Relaxed structures: SiTe2

Sheets with different numbers of (100) layers were taken from layered SiTe2, stacked as in the bulk. Each sheet stands free in vacuum, and its atoms and in-plane lattice relaxed.

SiTe2 (P21/c), relaxed in HSE06+D3 (VASP):
{"group": "P2_1/c", "cell": {"a": 6.917, "b": 9.145, "c": 6.686, "beta": 100.27}, "sites": [["Si", "4e", 0.1205, 0.1354, 0.1155], ["Te", "4e", 0.2432, 0.6061, 0.5057], ["Te", "4e", 0.253, 0.134, 0.4902]]}

SiTe2 (P21/c), relaxed in rVV10 (our DFT code):
{"group": "P2_1/c", "cell": {"a": 6.717, "b": 9.121, "c": 6.725, "beta": 99.97}, "sites": [["Si", "4e", 0.1266, 0.1351, 0.1269], ["Te", "4e", 0.2561, 0.6099, 0.5052], ["Te", "4e", 0.2614, 0.1251, 0.5063]]}

SiTe2 (P21/c), relaxed in r2SCAN+rVV10 (VASP):
{"group": "P2_1/c", "cell": {"a": 6.706, "b": 9.213, "c": 6.618, "beta": 98.66}, "sites": [["Si", "4e", 0.1222, 0.1346, 0.1189], ["Te", "4e", 0.2519, 0.6069, 0.5062], ["Te", "4e", 0.2546, 0.1316, 0.4961]]}

A sheet of SiTe2 (P21/c), 1 layer, relaxed in HSE06+D3 (VASP):
12
Lattice="6.8147 0 0 0 8.7206 0 0 0 16.461" pbc="T T F"
Te 2.899 1.136 6.335
Te 6.306 3.225 6.335
Te 3.022 5.384 6.644
Te 6.43 7.696 6.644
Si 0.588 1.197 7.317
Si 3.995 3.164 7.317
Si 2.82 5.557 9.144
Si 6.227 7.524 9.144
Te 0.385 1.024 9.817
Te 3.792 3.336 9.817
Te 0.509 5.496 10.126
Te 3.916 7.585 10.126

A sheet of SiTe2 (P21/c), 1 layer, relaxed in rVV10 (our DFT code):
12
Lattice="6.8625 0 0 0 8.6377 0 0 0 16.461" pbc="T T F"
Te 3.018 1.027 6.331
Te 6.449 3.292 6.331
Te 3.03 5.355 6.613
Te 6.461 7.602 6.613
Si 0.665 1.191 7.297
Si 4.096 3.128 7.297
Si 2.766 5.51 9.164
Si 6.198 7.447 9.164
Te 0.402 1.036 9.848
Te 3.833 3.283 9.848
Te 0.413 5.346 10.13
Te 3.844 7.61 10.13

A sheet of SiTe2 (P21/c), 1 layer, relaxed in r2SCAN+D3(BJ) (our DFT code):
12
Lattice="6.7837 0 0 0 8.756 0 0 0 16.461" pbc="T T F"
Te 2.944 1.12 6.371
Te 6.336 3.258 6.371
Te 3.038 5.399 6.628
Te 6.43 7.735 6.628
Si 0.62 1.199 7.331
Si 4.012 3.179 7.331
Si 2.771 5.577 9.13
Si 6.163 7.557 9.13
Te 0.354 1.021 9.833
Te 3.746 3.357 9.833
Te 0.447 5.498 10.09
Te 3.839 7.636 10.09

A sheet of SiTe2 (P21/c), 1 layer, relaxed in r2SCAN+rVV10 (VASP):
12
Lattice="6.7762 0 0 0 8.7441 0 0 0 16.461" pbc="T T F"
Te 2.956 1.107 6.376
Te 6.344 3.265 6.376
Te 3.04 5.393 6.623
Te 6.428 7.723 6.623
Si 0.629 1.199 7.334
Si 4.017 3.173 7.334
Si 2.759 5.571 9.127
Si 6.147 7.545 9.127
Te 0.348 1.021 9.838
Te 3.736 3.351 9.838
Te 0.432 5.479 10.085
Te 3.82 7.637 10.085

A sheet of SiTe2 (P21/c), 2 layers, relaxed in HSE06+D3 (VASP):
24
Lattice="6.7587 0 0 0 8.8889 0 0 0 23.0803" pbc="T T F"
Te 2.674 1.177 6.225
Te 6.054 3.267 6.225
Te 2.793 5.447 6.446
Te 6.172 7.886 6.446
Si 0.356 1.212 7.184
Si 3.735 3.233 7.184
Si 2.523 5.655 8.933
Si 5.903 7.679 8.933
Te 0.082 1.005 9.677
Te 3.461 3.439 9.677
Te 0.194 5.609 9.872
Te 3.573 7.725 9.872
Te 4.348 1.164 13.208
Te 0.969 3.28 13.208
Te 4.46 5.45 13.403
Te 1.081 7.884 13.403
Si 2.019 1.21 14.147
Si 5.398 3.234 14.147
Si 4.186 5.656 15.896
Si 0.807 7.677 15.896
Te 1.75 1.003 16.635
Te 5.129 3.442 16.635
Te 1.868 5.622 16.855
Te 5.247 7.712 16.855

A sheet of SiTe2 (P21/c), 2 layers, relaxed in rVV10 (our DFT code):
24
Lattice="6.8342 0 0 0 8.7525 0 0 0 23.0803" pbc="T T F"
Te 2.722 1.065 6.267
Te 6.139 3.311 6.267
Te 2.731 5.406 6.504
Te 6.148 7.723 6.504
Si 0.363 1.197 7.229
Si 3.78 3.179 7.229
Si 2.413 5.569 9.045
Si 5.83 7.56 9.045
Te 0.047 1.034 9.784
Te 3.464 3.342 9.784
Te 0.036 5.423 9.981
Te 3.453 7.706 9.981
Te 4.557 1.047 13.099
Te 1.139 3.33 13.099
Te 4.546 5.41 13.297
Te 1.129 7.718 13.297
Si 2.18 1.193 14.035
Si 5.597 3.184 14.035
Si 4.23 5.573 15.852
Si 0.813 7.556 15.852
Te 1.862 1.03 16.576
Te 5.279 3.346 16.576
Te 1.871 5.441 16.813
Te 5.288 7.687 16.813

A sheet of SiTe2 (P21/c), 2 layers, relaxed in r2SCAN+D3(BJ) (our DFT code):
24
Lattice="6.7446 0 0 0 8.8551 0 0 0 23.0803" pbc="T T F"
Te 2.689 1.146 6.299
Te 6.061 3.282 6.299
Te 2.775 5.437 6.502
Te 6.147 7.846 6.502
Si 0.361 1.205 7.247
Si 3.733 3.222 7.247
Si 2.459 5.632 8.995
Si 5.831 7.65 8.995
Te 0.047 1.01 9.748
Te 3.419 3.418 9.748
Te 0.12 5.559 9.922
Te 3.492 7.724 9.922
Te 4.413 1.131 13.158
Te 1.041 3.297 13.158
Te 4.486 5.437 13.332
Te 1.114 7.845 13.332
Si 2.074 1.205 14.085
Si 5.446 3.223 14.085
Si 4.172 5.633 15.834
Si 0.8 7.65 15.834
Te 1.758 1.009 16.579
Te 5.13 3.418 16.579
Te 1.844 5.573 16.782
Te 5.216 7.709 16.782

A sheet of SiTe2 (P21/c), 2 layers, relaxed in r2SCAN+rVV10 (VASP):
24
Lattice="6.7357 0 0 0 8.8576 0 0 0 23.0803" pbc="T T F"
Te 2.726 1.138 6.316
Te 6.094 3.291 6.316
Te 2.803 5.439 6.508
Te 6.171 7.847 6.508
Si 0.394 1.206 7.263
Si 3.762 3.223 7.263
Si 2.467 5.633 9.003
Si 5.835 7.653 9.003
Te 0.061 1.012 9.767
Te 3.428 3.416 9.767
Te 0.122 5.551 9.926
Te 3.49 7.736 9.926
Te 4.405 1.122 13.154
Te 1.037 3.307 13.154
Te 4.466 5.441 13.314
Te 1.098 7.845 13.314
Si 2.059 1.204 14.078
Si 5.427 3.225 14.078
Si 4.133 5.635 15.818
Si 0.765 7.652 15.818
Te 1.723 1.01 16.572
Te 5.091 3.418 16.572
Te 1.801 5.567 16.764
Te 5.169 7.719 16.764
